Relaxed structures: Pa-3 MgTe2(100) on P-421m BaS3(100)

3 cells of MgTe2(100) on 5 of BaS3(100), with [010] along [010]; the film is strained by −1.5% and −2.5% in the plane and +1.5% along its normal. The learned potential PET-MAD placed the film on the substrate, for up to three pairs of terminations. DFT then relaxed up to 6 Å on each side of the interface, with the rest of the substrate held and the rest of the film rigid, and the same atoms of each slab alone.

The interface (30 Ba, 42 Mg, 90 S and 84 Te atoms), relaxed in r2SCAN+rVV10:
246
Lattice="0 6.8689 0 -20.819 0 0 0 0 60.48" pbc="T T F"
S -18.683 1.434 7.918
S -14.52 1.434 7.918
S -10.356 1.434 7.918
S -6.192 1.434 7.918
S -2.028 1.434 7.918
S -17.564 0.137 9.054
S -13.4 0.137 9.054
S -9.236 0.137 9.054
S -5.072 0.137 9.054
S -0.909 0.137 9.054
Ba -16.675 3.363 9.389
Ba -12.511 3.363 9.389
Ba -8.347 3.363 9.389
Ba -4.184 3.363 9.389
Ba -0.02 3.363 9.389
S -18.682 5.71 10.304
S -14.518 5.71 10.304
S -10.354 5.71 10.304
S -6.19 5.71 10.304
S -2.027 5.71 10.304
S -18.831 2.168 11.46
S -14.668 2.168 11.46
S -10.504 2.168 11.46
S -6.34 2.168 11.46
S -2.176 2.168 11.46
Ba -16.683 6.821 12.619
Ba -12.519 6.821 12.619
Ba -8.355 6.821 12.619
Ba -4.191 6.821 12.619
Ba -0.027 6.821 12.619
S -19.963 3.409 12.687
S -15.799 3.409 12.687
S -11.635 3.409 12.687
S -7.471 3.409 12.687
S -3.308 3.409 12.687
S -18.833 4.665 13.88
S -14.669 4.665 13.88
S -10.505 4.665 13.88
S -6.341 4.665 13.88
S -2.177 4.665 13.88
S -18.642 1.231 14.853
S -14.478 1.231 14.853
S -10.314 1.231 14.853
S -6.15 1.231 14.853
S -1.987 1.231 14.853
S -17.519 0 16.083
S -13.355 0 16.083
S -9.191 0 16.083
S -5.028 0 16.083
S -0.864 0 16.083
Ba -16.655 3.434 16.083
Ba -12.491 3.434 16.083
Ba -8.328 3.434 16.083
Ba -4.164 3.434 16.083
Ba 0 3.434 16.083
S -18.642 5.638 17.314
S -14.478 5.638 17.314
S -10.314 5.638 17.314
S -6.15 5.638 17.314
S -1.987 5.638 17.314
S -18.833 2.204 18.287
S -14.669 2.204 18.287
S -10.505 2.204 18.287
S -6.341 2.204 18.287
S -2.177 2.204 18.287
Ba -16.655 0 19.518
Ba -12.491 0 19.518
Ba -8.328 0 19.518
Ba -4.164 0 19.518
Ba 0 0 19.518
S -19.955 3.434 19.518
S -15.791 3.434 19.518
S -11.628 3.434 19.518
S -7.464 3.434 19.518
S -3.3 3.434 19.518
S -18.833 4.665 20.749
S -14.669 4.665 20.749
S -10.505 4.665 20.749
S -6.341 4.665 20.749
S -2.177 4.665 20.749
S -18.642 1.231 21.721
S -14.478 1.231 21.721
S -10.314 1.231 21.721
S -6.15 1.231 21.721
S -1.987 1.231 21.721
S -9.149 0.005 22.915
Ba -4.143 3.423 22.94
Ba -0.01 3.402 22.949
S -5.03 6.84 22.925
S -13.35 6.861 22.935
S -0.847 6.858 22.925
Ba -16.638 3.419 22.965
Ba -12.476 3.416 22.991
Ba -8.309 3.398 22.96
S -17.542 6.841 22.956
S -18.651 5.57 24.188
S -14.513 5.647 24.166
S -10.236 5.634 24.178
S -6.16 5.59 24.155
S -1.983 5.632 24.159
S -18.878 2.083 25.09
S -6.231 2.159 25.086
S -14.628 2.346 25.315
S -10.512 2.276 25.308
S -2.242 2.302 25.262
Ba -12.455 6.746 26.222
Ba -4.145 6.836 26.236
Ba -8.201 0.035 26.266
Ba -16.668 0.108 26.267
S -20.151 3.189 26.317
S -7.428 3.344 26.315
Ba -20.774 6.737 26.303
S -15.853 3.684 26.364
S -3.326 3.607 26.486
S -11.441 3.578 26.681
S -10.17 4.946 27.566
S -2.138 4.92 27.637
S -6.318 4.453 27.656
S -14.792 4.914 27.663
S -19.105 4.201 27.761
Te -1.857 1.808 29.402
Te -8.934 1.857 29.442
Te -19.122 0.264 29.506
Te -5.405 0.257 29.53
Te -15.723 1.866 29.495
Te -12.359 0.158 29.657
Mg -19.988 2.984 29.913
Mg -6.281 3.011 29.903
Mg -2.714 6.044 30.207
Mg -9.742 6.098 30.395
Mg -13.217 2.703 30.545
Mg -16.549 6.196 30.518
Te -3.532 3.42 30.928
Te -17.349 3.495 31.042
Te -20.797 5.469 31
Te -10.501 3.43 31.085
Te -7.008 5.475 31.09
Te -13.92 5.385 31.209
Te -0.022 2.047 32.932
Te -3.507 0.045 32.989
Te -6.969 2.034 32.96
Te -17.441 0.1 33.114
Te -10.479 0.074 33.079
Te -13.993 1.943 33.162
Mg -2.727 2.728 33.797
Mg -20.137 6.216 33.848
Mg -9.632 2.727 33.854
Mg -16.66 2.775 33.868
Mg -13.137 6.168 33.914
Mg -6.197 6.228 33.858
Te -19.294 3.525 34.686
Te -12.354 3.525 34.686
Te -5.415 3.525 34.686
Te -15.823 5.401 34.685
Te -8.883 5.401 34.685
Te -1.943 5.401 34.685
Te -19.299 0.089 36.62
Te -12.359 0.089 36.62
Te -5.419 0.089 36.62
Te -15.824 1.968 36.625
Te -8.884 1.968 36.625
Te -1.945 1.968 36.625
Mg -20.086 2.748 37.442
Mg -13.146 2.748 37.442
Mg -6.207 2.748 37.442
Mg -16.619 6.181 37.444
Mg -9.679 6.181 37.444
Mg -2.739 6.181 37.444
Te -17.409 3.525 38.259
Te -10.469 3.525 38.259
Te -3.529 3.525 38.259
Te -13.934 5.402 38.262
Te -6.995 5.402 38.262
Te -0.055 5.402 38.262
Te -17.405 0.088 40.199
Te -10.466 0.088 40.199
Te -3.526 0.088 40.199
Te -13.931 1.969 40.197
Te -6.991 1.969 40.197
Te -0.052 1.969 40.197
Mg -16.613 2.744 41.014
Mg -9.674 2.744 41.014
Mg -2.734 2.744 41.014
Mg -20.083 6.18 41.015
Mg -13.143 6.18 41.015
Mg -6.203 6.18 41.015
Te -19.294 3.525 41.837
Te -12.354 3.525 41.837
Te -5.415 3.525 41.837
Te -15.823 5.401 41.836
Te -8.883 5.401 41.836
Te -1.943 5.401 41.836
Te -19.299 0.089 43.771
Te -12.359 0.089 43.771
Te -5.419 0.089 43.771
Te -15.824 1.968 43.775
Te -8.884 1.968 43.775
Te -1.945 1.968 43.775
Mg -20.086 2.748 44.592
Mg -13.146 2.748 44.592
Mg -6.207 2.748 44.592
Mg -16.619 6.181 44.594
Mg -9.679 6.181 44.594
Mg -2.739 6.181 44.594
Te -17.409 3.525 45.41
Te -10.469 3.525 45.41
Te -3.529 3.525 45.41
Te -13.934 5.402 45.412
Te -6.995 5.402 45.412
Te -0.055 5.402 45.412
Te -17.405 0.088 47.349
Te -10.466 0.088 47.349
Te -3.526 0.088 47.349
Te -13.931 1.969 47.348
Te -6.991 1.969 47.348
Te -0.052 1.969 47.348
Mg -16.589 2.703 48.209
Mg -9.649 2.703 48.209
Mg -2.71 2.703 48.209
Mg -20.058 6.224 48.213
Mg -13.118 6.224 48.213
Mg -6.178 6.224 48.213
Te -19.264 3.552 48.919
Te -12.324 3.552 48.919
Te -5.384 3.552 48.919
Te -15.795 5.375 48.917
Te -8.856 5.375 48.917
Te -1.916 5.375 48.917
Te -19.361 0.094 51.035
Te -12.421 0.094 51.035
Te -5.481 0.094 51.035
Te -15.891 1.969 51.038
Te -8.952 1.969 51.038
Te -2.012 1.969 51.038
Mg -20.102 2.889 51.531
Mg -13.163 2.889 51.531
Mg -6.223 2.889 51.531
Mg -16.633 6.04 51.528
Mg -9.694 6.04 51.528
Mg -2.754 6.04 51.528
Te -17.52 3.533 52.647
Te -10.581 3.533 52.647
Te -3.641 3.533 52.647
Te -14.049 5.397 52.643
Te -7.109 5.397 52.643
Te -0.169 5.397 52.643

The strained slab of Pa-3 MgTe2(100) alone (42 Mg and 84 Te atoms), relaxed in r2SCAN+rVV10:
126
Lattice="0 6.8689 0 -20.819 0 0 0 0 38.4" pbc="T T F"
Te -19.164 0.04 7.537
Te -12.222 0.046 7.535
Te -5.285 0.043 7.536
Te -15.693 1.96 7.54
Te -8.754 1.959 7.538
Te -1.814 1.958 7.538
Mg -20.04 2.552 8.656
Mg -13.1 2.555 8.656
Mg -6.161 2.553 8.656
Mg -16.57 6.317 8.657
Mg -9.631 6.318 8.656
Mg -2.692 6.316 8.656
Te -17.325 3.499 9.162
Te -10.384 3.5 9.162
Te -3.445 3.498 9.162
Te -20.795 5.369 9.161
Te -13.852 5.374 9.159
Te -6.915 5.371 9.16
Te -17.411 0.089 11.289
Te -10.471 0.089 11.288
Te -3.531 0.089 11.288
Te -13.941 1.916 11.288
Te -7.001 1.916 11.288
Te -0.062 1.916 11.289
Mg -16.622 2.763 11.996
Mg -9.683 2.763 11.996
Mg -2.743 2.763 11.996
Mg -20.093 6.109 11.992
Mg -13.153 6.11 11.992
Mg -6.213 6.109 11.992
Te -19.28 3.499 12.868
Te -12.34 3.499 12.868
Te -5.401 3.499 12.868
Te -15.808 5.375 12.867
Te -8.869 5.375 12.867
Te -1.929 5.375 12.867
Te -19.284 0.064 14.802
Te -12.345 0.064 14.802
Te -5.405 0.064 14.802
Te -15.81 1.942 14.806
Te -8.87 1.942 14.806
Te -1.931 1.942 14.806
Mg -20.072 2.723 15.623
Mg -13.132 2.723 15.623
Mg -6.192 2.723 15.623
Mg -16.604 6.155 15.625
Mg -9.665 6.155 15.625
Mg -2.725 6.155 15.625
Te -17.394 3.499 16.441
Te -10.455 3.499 16.441
Te -3.515 3.499 16.441
Te -13.92 5.377 16.443
Te -6.981 5.377 16.443
Te -0.041 5.377 16.443
Te -17.391 0.063 18.38
Te -10.451 0.063 18.38
Te -3.512 0.063 18.38
Te -13.917 1.943 18.379
Te -6.977 1.943 18.379
Te -0.037 1.943 18.379
Mg -16.599 2.719 19.196
Mg -9.659 2.719 19.196
Mg -2.72 2.719 19.196
Mg -20.069 6.154 19.197
Mg -13.129 6.154 19.197
Mg -6.189 6.154 19.197
Te -19.28 3.499 20.018
Te -12.34 3.499 20.018
Te -5.401 3.499 20.018
Te -15.808 5.375 20.018
Te -8.869 5.375 20.018
Te -1.929 5.375 20.018
Te -19.284 0.064 21.952
Te -12.345 0.064 21.952
Te -5.405 0.064 21.952
Te -15.81 1.942 21.957
Te -8.87 1.942 21.957
Te -1.931 1.942 21.957
Mg -20.072 2.723 22.774
Mg -13.132 2.723 22.774
Mg -6.192 2.723 22.774
Mg -16.604 6.155 22.776
Mg -9.665 6.155 22.776
Mg -2.725 6.155 22.776
Te -17.394 3.499 23.591
Te -10.455 3.499 23.591
Te -3.515 3.499 23.591
Te -13.92 5.377 23.594
Te -6.981 5.377 23.594
Te -0.041 5.377 23.594
Te -17.391 0.063 25.531
Te -10.451 0.063 25.531
Te -3.512 0.063 25.531
Te -13.917 1.943 25.529
Te -6.977 1.943 25.529
Te -0.037 1.943 25.529
Mg -16.575 2.678 26.39
Mg -9.635 2.678 26.39
Mg -2.695 2.678 26.39
Mg -20.043 6.198 26.394
Mg -13.104 6.198 26.394
Mg -6.164 6.198 26.394
Te -19.25 3.526 27.1
Te -12.31 3.526 27.1
Te -5.37 3.526 27.1
Te -15.781 5.349 27.099
Te -8.841 5.349 27.099
Te -1.902 5.349 27.099
Te -19.347 0.069 29.217
Te -12.407 0.069 29.217
Te -5.467 0.069 29.217
Te -15.877 1.943 29.22
Te -8.938 1.943 29.22
Te -1.998 1.943 29.22
Mg -20.088 2.863 29.712
Mg -13.148 2.863 29.712
Mg -6.209 2.863 29.712
Mg -16.619 6.015 29.71
Mg -9.68 6.015 29.71
Mg -2.74 6.015 29.71
Te -17.506 3.508 30.828
Te -10.567 3.508 30.828
Te -3.627 3.508 30.828
Te -14.034 5.371 30.824
Te -7.095 5.371 30.824
Te -0.155 5.371 30.824
